Relaxed structures: Cmce Bi2TeO6(110) on Pnnm RuP2(010)

1 cell of Bi2TeO6(110) on 3 of RuP2(010), with [001] along [100]; the film is strained by +0.0% and −5.0% in the plane and +1.9% along its normal. The learned potential PET-MAD placed the film on the substrate, for up to three pairs of terminations. DFT then relaxed up to 6 Å on each side of the interface, with the rest of the substrate held and the rest of the film rigid, and the same atoms of each slab alone.

The interface (16 Bi, 48 O, 48 P, 24 Ru and 8 Te atoms), relaxed in r2SCAN+rVV10:
144
Lattice="0 5.1046 0 -8.6668 0 0 0 0 60.48" pbc="T T F"
P -5.778 4.296 7.904
P -2.889 4.296 7.904
P 0 4.296 7.904
Ru -7.225 2.588 8.702
Ru -4.336 2.588 8.702
Ru -1.447 2.588 8.702
P -5.778 0.857 9.356
P -2.889 0.857 9.356
P 0 0.857 9.356
P -7.221 3.389 10.795
P -4.332 3.389 10.795
P -1.443 3.389 10.795
Ru -8.665 0.003 11.567
Ru -5.776 0.003 11.567
Ru -2.888 0.003 11.567
P -7.22 1.716 12.283
P -4.331 1.716 12.283
P -1.442 1.716 12.283
P -5.778 4.277 13.749
P -2.889 4.277 13.749
P 0 4.277 13.749
Ru -7.222 2.552 14.494
Ru -4.333 2.552 14.494
Ru -1.444 2.552 14.494
P -5.778 0.828 15.238
P -2.889 0.828 15.238
P 0 0.828 15.238
P -7.222 3.38 16.695
P -4.333 3.38 16.695
P -1.444 3.38 16.695
Ru -5.778 0 17.439
Ru -2.889 0 17.439
Ru 0 0 17.439
P -7.222 1.724 18.183
P -4.333 1.724 18.183
P -1.444 1.724 18.183
P -5.778 4.277 19.641
P -2.889 4.277 19.641
P 0 4.277 19.641
Ru -7.222 2.552 20.385
Ru -4.333 2.552 20.385
Ru -1.444 2.552 20.385
P -5.778 0.828 21.129
P -2.889 0.828 21.129
P 0 0.828 21.129
P -7.222 3.38 22.586
P -4.333 3.38 22.586
P -1.444 3.38 22.586
Ru -5.778 0 23.331
Ru -2.889 0 23.331
Ru 0 0 23.331
P -7.222 1.724 24.075
P -4.333 1.724 24.075
P -1.444 1.724 24.075
P -8.651 4.264 25.523
P -5.786 4.268 25.54
P -2.9 4.258 25.517
Ru -1.436 2.565 26.244
Ru -7.216 2.54 26.292
Ru -4.338 2.544 26.29
P -8.663 0.83 27.01
P -5.777 0.827 27.044
P -2.885 0.834 26.989
P -1.407 3.429 28.379
P -7.204 3.403 28.504
P -4.355 3.424 28.48
Ru -8.658 0.058 29.127
Ru -2.868 0.051 29.121
Ru -5.785 0.057 29.194
P -4.343 1.705 29.907
P -1.401 1.781 29.859
P -7.224 1.718 29.995
O -4.204 2.238 31.367
O -7.288 2.254 31.405
Bi -2.288 3.914 31.568
Te -5.755 3.927 32.816
O -1.387 0.165 32.946
O -1.445 2.727 33.05
O -3.928 4.194 33.206
O -6.379 0.349 33.798
Bi -2.939 1.363 33.94
O -5.887 2.895 34.484
Bi -0.515 3.962 34.559
O -8.275 1.623 35.193
O -2.13 0.05 35.536
Te -6.466 1.333 35.519
O -2.055 2.631 35.607
O -4.66 1.058 35.96
O -6.961 4.798 36.449
Bi -3.735 3.911 36.542
Bi -1.169 1.402 37.205
O -6.574 2.273 37.241
O -0.3 3.615 37.65
O -2.901 0.061 38.122
Te -7.19 3.885 38.148
O -2.817 2.606 38.171
O -5.415 4.156 38.649
O -7.904 0.332 39.086
Bi -4.502 1.292 39.066
O -7.297 2.86 39.795
Bi -2.031 3.871 39.828
O -1.131 1.73 40.274
O -3.729 0.058 40.733
Te -8.022 1.33 40.742
O -3.647 2.611 40.761
O -6.247 0.933 41.215
Bi -5.35 3.9 41.663
O -0.073 4.905 41.692
Bi -2.874 1.376 42.425
O -8.147 2.325 42.398
O -1.957 3.615 42.845
O -4.558 0.061 43.317
Te -0.18 3.885 43.342
O -4.475 2.606 43.366
O -7.072 4.156 43.843
O -0.895 0.332 44.281
Bi -6.159 1.292 44.261
O -0.288 2.86 44.989
Bi -3.689 3.871 45.022
O -2.788 1.73 45.468
O -5.386 0.058 45.927
Te -1.013 1.33 45.936
O -5.305 2.611 45.955
O -7.905 0.933 46.41
O -1.755 4.877 46.87
Bi -7.052 3.985 46.965
Bi -4.515 1.381 47.539
O -1.008 2.313 47.634
O -3.48 3.488 48.163
O -6.201 0.162 48.53
Te -1.69 3.867 48.573
O -6.008 2.659 48.675
O -8.617 4.417 48.934
O -2.513 0.342 49.553
Bi -7.596 1.516 49.885
Bi -5.091 4.056 50.107
O -1.566 2.833 50.238
Te -2.299 1.245 51.207
O -3.889 2.328 51.232
O -6.41 0.323 51.296
O -6.479 2.866 51.363
O -0.636 0.999 51.894
O -3.376 0.162 52.335
Bi -5.389 1.544 52.603

The strained slab of Cmce Bi2TeO6(110) alone (16 Bi, 48 O and 8 Te atoms), relaxed in r2SCAN+rVV10:
72
Lattice="0 5.1046 0 -8.6668 0 0 0 0 34.56" pbc="T T F"
Bi -2.825 3.647 6.696
O -4.645 4.968 7.127
O -7.402 3.517 7.503
O -4.483 2.569 7.651
O -1.933 4.932 8.037
O -1.739 2.436 8.119
Te -5.783 3.881 8.181
O -6.12 0.411 9.163
Bi -3.143 1.198 9.247
Bi -0.626 3.73 9.516
O -5.747 3.007 9.922
O -8.203 1.684 10.369
O -2.094 2.542 10.764
O -2.05 5.056 10.807
Te -6.437 1.352 10.853
O -4.667 1.095 11.419
O -7.035 4.838 11.719
Bi -3.689 3.885 11.851
Bi -1.168 1.352 12.405
O -6.628 2.276 12.544
O -0.307 3.63 12.928
O -2.908 0.076 13.4
O -2.825 2.621 13.449
Te -7.197 3.9 13.426
O -5.422 4.171 13.927
Bi -4.509 1.307 14.344
O -7.912 0.347 14.364
O -7.304 2.875 15.073
Bi -2.039 3.886 15.106
O -1.138 1.746 15.552
O -3.736 0.073 16.011
Te -8.03 1.345 16.02
O -3.655 2.626 16.039
O -6.255 0.948 16.493
Bi -5.357 3.915 16.941
O -0.081 4.92 16.971
Bi -2.882 1.391 17.703
O -8.155 2.34 17.676
O -1.964 3.63 18.123
O -4.566 0.076 18.595
O -4.482 2.621 18.644
Te -0.188 3.9 18.62
O -7.079 4.171 19.121
Bi -6.167 1.307 19.539
O -0.902 0.347 19.559
O -0.295 2.875 20.267
Bi -3.696 3.886 20.3
O -2.796 1.746 20.746
O -5.394 0.073 21.205
Te -1.02 1.345 21.215
O -5.312 2.626 21.233
O -7.912 0.948 21.688
O -1.762 4.892 22.148
Bi -7.06 4 22.243
Bi -4.523 1.396 22.817
O -1.016 2.328 22.912
O -3.488 3.503 23.441
O -6.208 0.177 23.808
Te -1.698 3.882 23.851
O -6.015 2.674 23.954
O -8.625 4.432 24.212
O -2.521 0.357 24.831
Bi -7.603 1.531 25.163
Bi -5.098 4.072 25.385
O -1.574 2.849 25.516
Te -2.306 1.26 26.485
O -3.897 2.344 26.51
O -6.418 0.338 26.574
O -6.486 2.881 26.641
O -0.644 1.014 27.173
O -3.383 0.177 27.613
Bi -5.396 1.559 27.881

The interface (16 Bi, 48 O, 48 P, 24 Ru and 8 Te atoms), relaxed in r2SCAN+rVV10:
144
Lattice="0 5.1046 0 -8.6668 0 0 0 0 57.6" pbc="T T F"
P -5.778 4.296 6.666
P -2.889 4.296 6.666
P 0 4.296 6.666
Ru -7.225 2.588 7.464
Ru -4.336 2.588 7.464
Ru -1.447 2.588 7.464
P -5.778 0.857 8.118
P -2.889 0.857 8.118
P 0 0.857 8.118
P -7.221 3.389 9.557
P -4.332 3.389 9.557
P -1.443 3.389 9.557
Ru -8.665 0.003 10.329
Ru -5.776 0.003 10.329
Ru -2.888 0.003 10.329
P -7.22 1.716 11.045
P -4.331 1.716 11.045
P -1.442 1.716 11.045
P -5.778 4.277 12.511
P -2.889 4.277 12.511
P 0 4.277 12.511
Ru -7.222 2.552 13.255
Ru -4.333 2.552 13.255
Ru -1.444 2.552 13.255
P -5.778 0.828 14
P -2.889 0.828 14
P 0 0.828 14
P -7.222 3.38 15.457
P -4.333 3.38 15.457
P -1.444 3.38 15.457
Ru -5.778 0 16.201
Ru -2.889 0 16.201
Ru 0 0 16.201
P -7.222 1.724 16.945
P -4.333 1.724 16.945
P -1.444 1.724 16.945
P -5.778 4.277 18.403
P -2.889 4.277 18.403
P 0 4.277 18.403
Ru -7.222 2.552 19.147
Ru -4.333 2.552 19.147
Ru -1.444 2.552 19.147
P -5.778 0.828 19.891
P -2.889 0.828 19.891
P 0 0.828 19.891
P -7.222 3.38 21.348
P -4.333 3.38 21.348
P -1.444 3.38 21.348
Ru -5.778 0 22.093
Ru -2.889 0 22.093
Ru 0 0 22.093
P -7.222 1.724 22.837
P -4.333 1.724 22.837
P -1.444 1.724 22.837
P -8.659 4.26 24.296
P -5.781 4.263 24.287
P -2.887 4.259 24.278
Ru -1.443 2.546 25.048
Ru -4.338 2.555 25.016
Ru -7.222 2.542 25.053
P -8.663 0.827 25.785
P -5.777 0.828 25.779
P -2.899 0.826 25.757
P -7.207 3.42 27.241
P -4.357 3.419 27.17
P -1.44 3.438 27.22
Ru -8.642 0.049 27.908
Ru -5.763 0.078 27.907
Ru -2.922 0.054 27.891
P -1.438 1.696 28.617
P -4.338 1.77 28.648
P -7.21 1.738 28.723
O -1.493 2.17 30.088
O -7.249 2.284 30.144
Bi -3.412 3.564 30.524
O -4.793 4.698 31.702
Te -0.135 0.551 31.791
O -4.261 2.164 31.866
O -1.06 4.139 32.55
Bi -6.116 3.22 32.633
O -7.206 0.458 32.68
O -1.002 1.61 33.115
Bi -3.766 0.704 33.392
O -2.937 3.01 34.079
Te -1.11 3.175 34.318
O -5.389 4.426 34.349
O -5.351 1.874 34.36
O -7.94 3.284 34.573
O -1.428 4.849 35.226
Bi -6.986 0.592 35.268
O -1.185 2.239 36.026
Bi -4.476 3.153 36.022
O -3.562 0.88 36.44
Te -1.786 0.61 36.938
O -6.163 4.434 36.912
O -6.08 1.889 36.962
O -0.01 0.339 37.439
Bi -7.764 3.203 37.856
O -2.5 4.163 37.876
Bi -5.294 0.624 38.618
O -1.893 1.635 38.585
O -4.393 2.764 39.064
Te -2.618 3.165 39.532
O -6.991 4.437 39.523
O -6.91 1.884 39.551
O -0.843 3.562 40.005
Bi -8.612 0.595 40.453
O -3.336 4.695 40.483
O -2.743 2.17 41.188
Bi -6.137 3.118 41.215
O -5.22 0.88 41.635
Te -3.443 0.61 42.132
O -7.821 4.434 42.107
O -7.737 1.889 42.156
O -1.668 0.339 42.633
Bi -0.755 3.203 43.051
O -4.157 4.163 43.071
Bi -6.951 0.624 43.812
O -3.55 1.635 43.779
O -6.051 2.764 44.259
O -8.567 1.884 44.745
Te -4.276 3.165 44.727
O -8.649 4.437 44.718
O -2.501 3.562 45.2
O -4.832 4.802 45.641
Bi -1.547 0.592 45.655
O -4.367 2.193 46.436
Bi -7.797 3.129 46.437
O -6.886 0.914 46.719
Te -5.143 0.65 47.311
O -0.77 4.456 47.338
O -0.677 1.875 47.372
O -3.413 0.378 48.092
O -5.714 4.046 48.056
Bi -2.329 3.126 48.278
Bi -0.006 0.586 49.142
O -5.495 1.475 49.052
O -7.732 2.852 49.372
Te -5.973 3.303 49.8
O -1.649 1.786 49.888
O -1.675 4.378 49.932
O -4.139 3.257 50.28
Bi -3.291 0.528 50.405
O -6.39 4.625 50.989

The strained slab of Cmce Bi2TeO6(110) alone (16 Bi, 48 O and 8 Te atoms), relaxed in r2SCAN+rVV10:
72
Lattice="0 5.1046 0 -8.6668 0 0 0 0 33.6" pbc="T T F"
O -8.286 1.975 6.654
Bi -2.736 3.073 7.258
O -1.882 0.679 7.419
O -4.355 1.827 7.74
O -4.364 4.34 7.777
Te -0.049 0.719 7.885
O -6.968 0.352 8.416
Bi -6.014 3.135 8.53
O -0.47 3.987 8.597
Bi -3.686 0.566 9.381
O -0.379 1.486 9.599
O -2.608 2.987 9.554
O -5.267 1.895 10.316
Te -0.883 3.191 10.348
O -5.328 4.415 10.302
O -7.81 3.405 10.949
Bi -6.909 0.573 11.197
O -1.573 4.757 11.219
O -1.308 2.263 11.987
Bi -4.495 3.127 12.005
O -3.541 0.88 12.423
Te -1.764 0.611 12.921
O -6.059 1.889 12.944
O -6.142 4.434 12.895
O -8.656 0.339 13.421
Bi -7.743 3.204 13.839
O -2.479 4.164 13.859
Bi -5.273 0.624 14.601
O -1.872 1.635 14.568
O -4.372 2.765 15.047
O -6.889 1.885 15.534
Te -2.597 3.165 15.515
O -6.97 4.438 15.506
O -0.822 3.563 15.988
Bi -8.591 0.596 16.436
O -3.314 4.695 16.465
O -2.722 2.171 17.171
Bi -6.115 3.119 17.198
O -5.198 0.88 17.617
Te -3.422 0.611 18.115
O -7.716 1.889 18.139
O -7.8 4.434 18.09
O -1.647 0.339 18.616
Bi -0.734 3.204 19.034
O -4.136 4.164 19.054
Bi -6.93 0.624 19.795
O -3.529 1.635 19.762
O -6.029 2.765 20.241
O -8.546 1.885 20.728
Te -4.254 3.165 20.709
O -8.627 4.438 20.7
O -2.479 3.563 21.183
Bi -1.526 0.593 21.638
O -4.811 4.803 21.624
O -4.346 2.194 22.419
Bi -7.776 3.13 22.419
O -6.865 0.915 22.702
Te -5.121 0.651 23.294
O -0.749 4.457 23.321
O -0.656 1.876 23.355
O -5.693 4.047 24.039
O -3.392 0.378 24.075
Bi -2.308 3.127 24.26
O -5.473 1.476 25.035
Bi -8.651 0.587 25.125
O -7.71 2.852 25.355
Te -5.952 3.303 25.782
O -1.628 1.787 25.871
O -1.654 4.379 25.915
O -4.118 3.257 26.263
Bi -3.27 0.529 26.388
O -6.368 4.626 26.972

The interface (16 Bi, 48 O, 48 P, 24 Ru and 8 Te atoms), relaxed in r2SCAN+rVV10:
144
Lattice="0 5.1046 0 -8.6668 0 0 0 0 57.6" pbc="T T F"
P -5.778 4.296 6.512
P -2.889 4.296 6.512
P 0 4.296 6.512
Ru -7.225 2.588 7.31
Ru -4.336 2.588 7.31
Ru -1.447 2.588 7.31
P -5.778 0.857 7.964
P -2.889 0.857 7.964
P 0 0.857 7.964
P -7.221 3.389 9.403
P -4.332 3.389 9.403
P -1.443 3.389 9.403
Ru -8.665 0.003 10.175
Ru -5.776 0.003 10.175
Ru -2.888 0.003 10.175
P -7.22 1.716 10.891
P -4.331 1.716 10.891
P -1.442 1.716 10.891
P -5.778 4.277 12.357
P -2.889 4.277 12.357
P 0 4.277 12.357
Ru -7.222 2.552 13.101
Ru -4.333 2.552 13.101
Ru -1.444 2.552 13.101
P -5.778 0.828 13.846
P -2.889 0.828 13.846
P 0 0.828 13.846
P -7.222 3.38 15.303
P -4.333 3.38 15.303
P -1.444 3.38 15.303
Ru -5.778 0 16.047
Ru -2.889 0 16.047
Ru 0 0 16.047
P -7.222 1.724 16.791
P -4.333 1.724 16.791
P -1.444 1.724 16.791
P -5.778 4.277 18.249
P -2.889 4.277 18.249
P 0 4.277 18.249
Ru -7.222 2.552 18.993
Ru -4.333 2.552 18.993
Ru -1.444 2.552 18.993
P -5.778 0.828 19.737
P -2.889 0.828 19.737
P 0 0.828 19.737
P -7.222 3.38 21.194
P -4.333 3.38 21.194
P -1.444 3.38 21.194
Ru -5.778 0 21.939
Ru -2.889 0 21.939
Ru 0 0 21.939
P -7.222 1.724 22.683
P -4.333 1.724 22.683
P -1.444 1.724 22.683
P -5.776 4.281 24.143
P -2.891 4.263 24.143
P -0.003 4.261 24.131
Ru -1.448 2.549 24.873
Ru -7.218 2.565 24.863
Ru -4.338 2.552 24.892
P -2.887 0.833 25.637
P -0.002 0.827 25.619
P -5.781 0.83 25.668
P -7.212 3.444 27.034
P -1.453 3.37 27.089
P -4.347 3.466 27.069
Ru -0.024 0.045 27.697
Ru -2.862 0.064 27.731
Ru -5.794 0.088 27.833
P -7.312 1.78 28.419
P -4.277 1.779 28.448
P -1.429 1.746 28.619
O -4.152 2.272 29.88
O -5.931 4.818 30.025
Bi -6.839 2.697 30.894
Te -4.127 5.001 31.189
O -8.585 3.869 31.267
O -8.473 1.316 31.415
Bi -1.473 2.469 32.123
O -2.546 0.084 32.239
O -5.087 1.227 32.204
O -4.892 3.798 32.505
Bi -7.851 5.076 32.978
O -6.915 2.551 33.477
Te -5.091 2.374 33.849
O -0.784 1.173 33.895
O -0.746 3.7 33.882
O -3.272 2.276 34.18
Bi -2.396 5.008 34.727
O -5.487 0.734 34.772
O -5.265 3.339 35.524
Bi -8.567 2.462 35.573
O -7.616 4.7 35.972
O -1.55 1.146 36.444
O -1.467 3.691 36.493
Te -5.839 4.97 36.469
O -4.064 0.137 36.97
O -6.553 1.417 37.408
Bi -3.151 2.377 37.388
O -5.947 3.945 38.116
Bi -0.681 4.956 38.149
O -8.447 2.816 38.596
O -2.378 1.143 39.055
Te -6.672 2.415 39.064
O -2.297 3.696 39.083
O -4.897 2.018 39.537
O -7.389 0.885 40.014
Bi -3.999 4.985 39.984
Bi -1.524 2.462 40.747
O -6.796 3.41 40.72
O -0.607 4.7 41.166
O -3.208 1.146 41.638
O -3.124 3.691 41.687
Te -7.497 4.97 41.664
O -5.721 0.137 42.165
O -8.211 1.417 42.602
Bi -4.809 2.377 42.582
O -7.604 3.945 43.311
Bi -2.338 4.956 43.344
O -1.438 2.816 43.79
O -4.036 1.143 44.249
Te -8.329 2.415 44.258
O -3.954 3.696 44.277
O -6.554 2.018 44.731
Bi -5.587 4.95 45.149
O -0.219 0.78 45.181
Bi -3.156 2.405 46.016
O -8.435 3.397 45.976
O -2.265 4.654 46.356
O -4.809 1.051 46.869
O -4.756 3.643 46.865
Te -0.505 4.969 46.867
O -0.997 1.575 47.602
O -7.443 5.084 47.664
Bi -6.408 2.387 47.785
O -3.097 2.479 48.616
Bi -4.086 4.922 48.605
O -0.94 4.225 48.72
Te -1.37 2.445 49.362
O -5.71 3.712 49.381
O -5.674 1.137 49.452
O -8.178 2.088 49.679
Bi -7.275 5.029 49.999
O -1.843 2.47 51.108

The strained slab of Cmce Bi2TeO6(110) alone (16 Bi, 48 O and 8 Te atoms), relaxed in r2SCAN+rVV10:
72
Lattice="0 5.1046 0 -8.6668 0 0 0 0 34.56" pbc="T T F"
O -3.682 3.612 6.843
Bi -6.793 2.515 7.448
O -5.939 4.916 7.609
O -8.411 3.761 7.93
O -8.421 1.248 7.965
Te -4.107 4.87 8.074
O -2.357 0.132 8.601
Bi -1.403 2.453 8.719
O -4.523 1.603 8.788
Bi -7.743 5.022 9.57
O -6.664 2.601 9.743
O -4.435 4.103 9.787
O -0.72 1.172 10.49
Te -4.939 2.397 10.537
O -0.658 3.693 10.506
O -3.2 2.184 11.14
O -5.63 0.832 11.409
Bi -2.299 5.014 11.388
Bi -8.552 2.46 12.194
O -5.365 3.325 12.177
O -7.598 4.707 12.612
O -1.532 1.153 13.085
O -1.449 3.698 13.134
Te -5.821 4.976 13.11
O -4.046 0.143 13.611
O -6.535 1.423 14.049
Bi -3.133 2.383 14.028
O -5.928 3.952 14.757
Bi -0.662 4.963 14.79
O -8.429 2.822 15.236
O -2.36 1.149 15.695
Te -6.654 2.422 15.704
O -2.279 3.702 15.723
O -4.878 2.024 16.178
Bi -3.981 4.991 16.625
O -7.371 0.892 16.655
Bi -1.505 2.468 17.387
O -6.778 3.416 17.36
O -0.588 4.707 17.807
O -3.189 1.153 18.279
O -3.106 3.698 18.328
Te -7.478 4.976 18.305
O -5.703 0.143 18.805
O -8.192 1.423 19.243
Bi -4.79 2.383 19.223
O -7.585 3.952 19.952
Bi -2.32 4.963 19.985
O -1.419 2.822 20.431
O -4.017 1.149 20.89
Te -8.311 2.422 20.899
O -3.936 3.702 20.918
O -6.536 2.024 21.372
O -0.201 0.787 21.821
Bi -5.569 4.957 21.79
O -8.417 3.404 22.616
Bi -3.138 2.411 22.657
O -2.247 4.66 22.996
O -4.791 1.057 23.51
O -4.737 3.65 23.505
Te -0.486 4.976 23.507
O -0.979 1.581 24.242
O -7.425 5.091 24.305
Bi -6.39 2.393 24.426
Bi -4.067 4.929 25.245
O -3.079 2.486 25.256
O -0.921 4.232 25.361
Te -1.351 2.451 26.003
O -5.691 3.718 26.022
O -5.656 1.143 26.093
O -8.16 2.095 26.32
Bi -7.256 5.035 26.64
O -1.824 2.477 27.748
